Relaxed structures: Fm-3m Ir(100) on Fd-3m MgAl2O4(100)

9 cells of Ir(100) on 2 of MgAl2O4(100), with [01-1] along [001]; the film is strained by −0.8% and −0.8% in the plane and +0.7% along its normal. The learned potential PET-MAD placed the film on the substrate, for up to three pairs of terminations. DFT then relaxed up to 6 Å on each side of the interface, with the rest of the substrate held and the rest of the film rigid, and the same atoms of each slab alone.

The interface (Al36Ir63Mg18O72), relaxed in r2SCAN+rVV10:
189
Lattice="5.7005 5.7005 0 -5.7005 5.7005 0 0 0 46.08" pbc="T T F"
O 1.285 3.203 7.09
O 1.285 8.904 7.09
O -1.613 4.568 7.639
O 4.088 4.568 7.639
Al -0.041 3.941 7.724
Al -0.041 9.642 7.724
Mg -2.949 3.095 8.261
Mg 2.751 3.095 8.261
O -0.086 1.124 9.335
O -0.086 6.825 9.335
Al -1.517 5.614 9.373
Al 4.183 5.614 9.373
O -2.915 6.973 9.44
O 2.785 6.973 9.44
O 0.094 4.374 9.465
O 0.094 10.075 9.465
O -2.986 4.439 9.71
O 2.715 4.439 9.71
Al -4.354 5.754 9.698
Al 1.347 5.754 9.698
Mg 0.008 2.702 10.504
Mg 0.008 8.403 10.504
O -1.615 5.713 11.383
O 4.086 5.713 11.383
Al -2.866 4.282 11.547
Al 2.835 4.283 11.547
O -4.141 5.779 11.502
O 1.56 5.779 11.502
Al -2.831 7.149 11.527
Al 2.87 7.149 11.527
O -1.575 2.849 11.627
O 1.573 2.844 11.65
O -1.575 8.55 11.627
O 1.573 8.545 11.65
Mg -0.061 5.698 12.55
Mg 5.639 5.698 12.55
O -2.85 4.122 13.441
O 2.85 4.122 13.441
O -2.85 7.279 13.441
O 2.85 7.279 13.441
Al -1.425 2.85 13.549
Al 1.425 2.85 13.549
Al -1.425 8.551 13.549
Al 1.425 8.551 13.549
O 0 1.578 13.658
O 0 4.122 13.658
O 0 7.279 13.658
O 0 9.823 13.658
Mg -2.85 5.7 14.557
Mg 2.85 5.7 14.557
O -1.272 2.85 15.456
O 1.272 2.85 15.456
O -1.272 8.551 15.456
O 1.272 8.551 15.456
Al 0 1.425 15.565
Al 0 4.275 15.565
Al 0 7.126 15.565
Al 0 9.976 15.565
O -4.429 5.7 15.673
O -1.272 5.701 15.673
O 1.272 5.7 15.673
O 4.429 5.7 15.673
Mg -2.85 2.85 16.572
Mg 2.85 2.85 16.572
O 0 1.272 17.472
O 0 4.429 17.472
O 0 6.972 17.472
O 0 10.129 17.472
Al -4.275 5.7 17.58
Al -1.425 5.7 17.58
Al 1.425 5.7 17.58
Al 4.275 5.7 17.58
O -2.85 4.429 17.689
O 2.85 4.429 17.689
O -2.85 6.972 17.689
O 2.85 6.972 17.689
Mg 0 2.85 18.588
Mg 0 8.551 18.588
O -4.122 5.7 19.487
O -1.578 5.7 19.487
O 1.578 5.701 19.487
O 4.122 5.7 19.487
Al -2.85 4.275 19.596
Al 2.85 4.275 19.596
Al -2.85 7.126 19.596
Al 2.85 7.126 19.596
O -1.578 2.85 19.704
O 1.578 2.85 19.704
O -1.578 8.551 19.704
O 1.578 8.551 19.704
Mg -0.007 5.633 20.613
Mg 0.002 11.374 20.598
O -2.856 4.14 21.518
O 2.862 4.112 21.524
O -2.851 7.276 21.519
O 2.866 7.268 21.487
Al -1.446 2.871 21.61
O 0.004 7.284 21.613
Al -1.428 8.547 21.609
Al 1.438 8.546 21.58
O -0.034 1.577 21.682
Al 1.441 2.842 21.657
O -0.004 9.806 21.742
O 0.021 4.06 21.758
Mg 2.952 5.697 22.635
Mg -2.817 5.726 22.707
Al 0.035 7.028 23.427
O 1.293 8.44 23.425
Al -0.11 1.381 23.486
O -1.11 5.679 23.542
O -1.345 2.798 23.604
O 1.266 2.769 23.608
O -1.21 8.48 23.622
Al -0.056 4.221 23.731
O -4.511 5.791 23.746
Al 0.025 9.922 23.666
O 4.501 5.632 23.781
O 1.376 5.682 23.78
Mg 2.681 8.574 24.801
Mg -2.704 8.319 24.939
O 0.224 4.359 25.546
Al 1.809 5.288 25.496
O 1.15 9.767 25.483
Al -4.379 5.841 25.599
O -2.745 6.465 25.556
O 2.244 7.031 25.956
Ir 3.192 4.207 27.439
Ir -0.556 4.208 27.459
Ir 5.172 6.12 27.509
Ir -2.431 6.152 27.538
Ir 3.292 8.029 27.506
Ir 1.337 2.309 27.585
Ir -0.61 8.03 27.632
Ir 1.3 9.857 27.551
Ir 1.266 6.161 27.679
Ir -0.583 2.328 29.401
Ir -2.468 4.212 29.369
Ir 1.341 4.236 29.428
Ir -4.377 6.109 29.429
Ir -0.588 6.118 29.443
Ir 3.25 6.108 29.432
Ir -0.591 9.943 29.411
Ir -2.484 8.026 29.452
Ir 1.322 8.058 29.487
Ir 1.325 2.317 31.36
Ir -0.573 4.219 31.362
Ir 3.22 4.224 31.368
Ir -2.483 6.114 31.379
Ir 1.325 6.126 31.385
Ir 5.13 6.135 31.356
Ir -0.577 8.018 31.372
Ir 3.23 8.03 31.367
Ir 1.331 9.932 31.384
Ir -0.574 2.323 33.317
Ir -2.474 4.223 33.317
Ir 1.326 4.223 33.317
Ir -4.375 6.123 33.317
Ir -0.574 6.123 33.317
Ir 3.226 6.123 33.317
Ir -2.474 8.024 33.317
Ir 1.326 8.024 33.317
Ir -0.574 9.924 33.317
Ir 1.326 2.322 35.259
Ir -0.574 4.222 35.259
Ir 3.226 4.222 35.259
Ir -2.474 6.122 35.259
Ir 1.326 6.122 35.259
Ir 5.126 6.122 35.259
Ir -0.574 8.023 35.259
Ir 3.226 8.023 35.259
Ir 1.326 9.923 35.259
Ir -0.572 2.321 37.196
Ir -2.472 4.221 37.196
Ir 1.328 4.221 37.196
Ir -4.373 6.122 37.196
Ir -0.572 6.122 37.196
Ir 3.228 6.122 37.196
Ir -2.472 8.022 37.196
Ir 1.328 8.022 37.196
Ir -0.572 9.922 37.196
Ir 1.33 2.321 39.038
Ir -0.57 4.221 39.038
Ir 3.231 4.221 39.038
Ir -2.47 6.121 39.038
Ir 1.331 6.121 39.038
Ir 5.131 6.121 39.038
Ir -0.57 8.021 39.038
Ir 3.231 8.021 39.038
Ir 1.331 9.921 39.038

The strained slab of Fm-3m Ir(100) alone (Ir63), relaxed in r2SCAN+rVV10:
63
Lattice="5.7005 5.7005 0 -5.7005 5.7005 0 0 0 25.6" pbc="T T F"
Ir 1.322 2.326 7.049
Ir -0.578 4.226 7.049
Ir 3.222 4.227 7.049
Ir -2.478 6.127 7.049
Ir 1.322 6.127 7.049
Ir 5.122 6.127 7.049
Ir -0.578 8.027 7.049
Ir 3.222 8.027 7.049
Ir 1.322 9.927 7.049
Ir -0.578 2.326 8.91
Ir -2.478 4.227 8.909
Ir 1.322 4.226 8.909
Ir -4.378 6.127 8.909
Ir -0.578 6.127 8.909
Ir 3.222 6.127 8.91
Ir -2.478 8.027 8.909
Ir 1.322 8.027 8.909
Ir -0.578 9.927 8.909
Ir 1.322 2.326 10.848
Ir -0.578 4.227 10.848
Ir 3.222 4.227 10.848
Ir -2.478 6.127 10.848
Ir 1.322 6.127 10.848
Ir 5.122 6.127 10.848
Ir -0.578 8.027 10.848
Ir 3.222 8.027 10.848
Ir 1.322 9.927 10.848
Ir -0.579 2.327 12.8
Ir -2.479 4.227 12.8
Ir 1.321 4.227 12.8
Ir -4.379 6.127 12.8
Ir -0.579 6.127 12.8
Ir 3.222 6.127 12.8
Ir -2.479 8.027 12.8
Ir 1.321 8.027 12.8
Ir -0.579 9.928 12.8
Ir 1.321 2.326 14.742
Ir -0.579 4.226 14.742
Ir 3.222 4.226 14.742
Ir -2.479 6.126 14.742
Ir 1.321 6.126 14.742
Ir 5.122 6.126 14.742
Ir -0.579 8.026 14.742
Ir 3.222 8.026 14.742
Ir 1.321 9.927 14.742
Ir -0.577 2.325 16.679
Ir -2.477 4.225 16.679
Ir 1.323 4.225 16.679
Ir -4.377 6.125 16.679
Ir -0.577 6.125 16.679
Ir 3.224 6.125 16.679
Ir -2.477 8.025 16.679
Ir 1.323 8.025 16.679
Ir -0.577 9.926 16.679
Ir 1.326 2.325 18.521
Ir -0.574 4.225 18.521
Ir 3.226 4.225 18.521
Ir -2.474 6.125 18.521
Ir 1.326 6.125 18.521
Ir 5.126 6.125 18.521
Ir -0.574 8.025 18.521
Ir 3.226 8.025 18.521
Ir 1.326 9.925 18.521
